Orthorhombic KInS from first principles

KInS was derived from KInPo (P21/m; itself a constructed crystal) by replacing Po by S.

We optimised the atoms and lattice with plane-wave PBEsol in VASP, keeping the symmetry. We then ran the hybrid HSE06 (VASP) on the result. For comparison we relaxed it with the machine-learned potential PET-MAD-S 1.6 and r2SCAN (VASP).

Computing times, on virtual CPUs of a shared Intel Xeon server
Method | k-points | One run
PBEsol (VASP) | 6×5×3 | not given
r2SCAN (VASP) | 6×5×3 | not given
MVS (VASP) | 6×5×3 | not given
HSE06 (VASP) | 3×3×2 | not given
B3LYP (PySCF) | 3×3×2 | 20 min on 1 CPU
PET-MAD-S 1.6 | n/a | under 1 s on 1 CPU
One run is the wall time to compute the 6-atom cell from scratch, at fixed geometry with those k-points, plus any analysis of its bands, orbitals and charges, which differs between methods.

The formation energy's elemental references include the S8 molecule.

Property | Method and value
Band gap (eV) | PBEsol gives 0.13, HSE06 gives 0.78, r2SCAN gives 0.35
Formation energy (eV/atom) | PBEsol gives −0.804, PET-MAD-S 1.6 gives −1.012, r2SCAN gives −0.990
Volume per atom (Å³) | PBEsol gives 28.05, PET-MAD-S 1.6 gives 28.68, r2SCAN gives 28.78
Bulk modulus (GPa) | PBEsol gives 31, PET-MAD-S 1.6 gives 31
Shear modulus (GPa) | PBEsol gives 14, PET-MAD-S 1.6 gives 14
Debye temperature from elasticity (K) | PBEsol gives 217, PET-MAD-S 1.6 gives 212

The hybrid B3LYP in the program PySCF disagrees on the band gap, giving 1.20 eV.

At 0 K, PBEsol finds no imaginary vibration at the zone centre.

data_KInS
_symmetry_space_group_name_H-M 'Cmcm'
_symmetry_Int_Tables_number 63
_cell_length_a 3.804
_cell_length_b 17.155
_cell_length_c 5.158
_cell_angle_alpha 90
_cell_angle_beta 90
_cell_angle_gamma 90
loop_
_atom_site_label
_atom_site_fract_x
_atom_site_fract_y
_atom_site_fract_z
K1 0 0.1744 0.75
In1 0 0.0361 0.25
S1 0 0.6402 0.25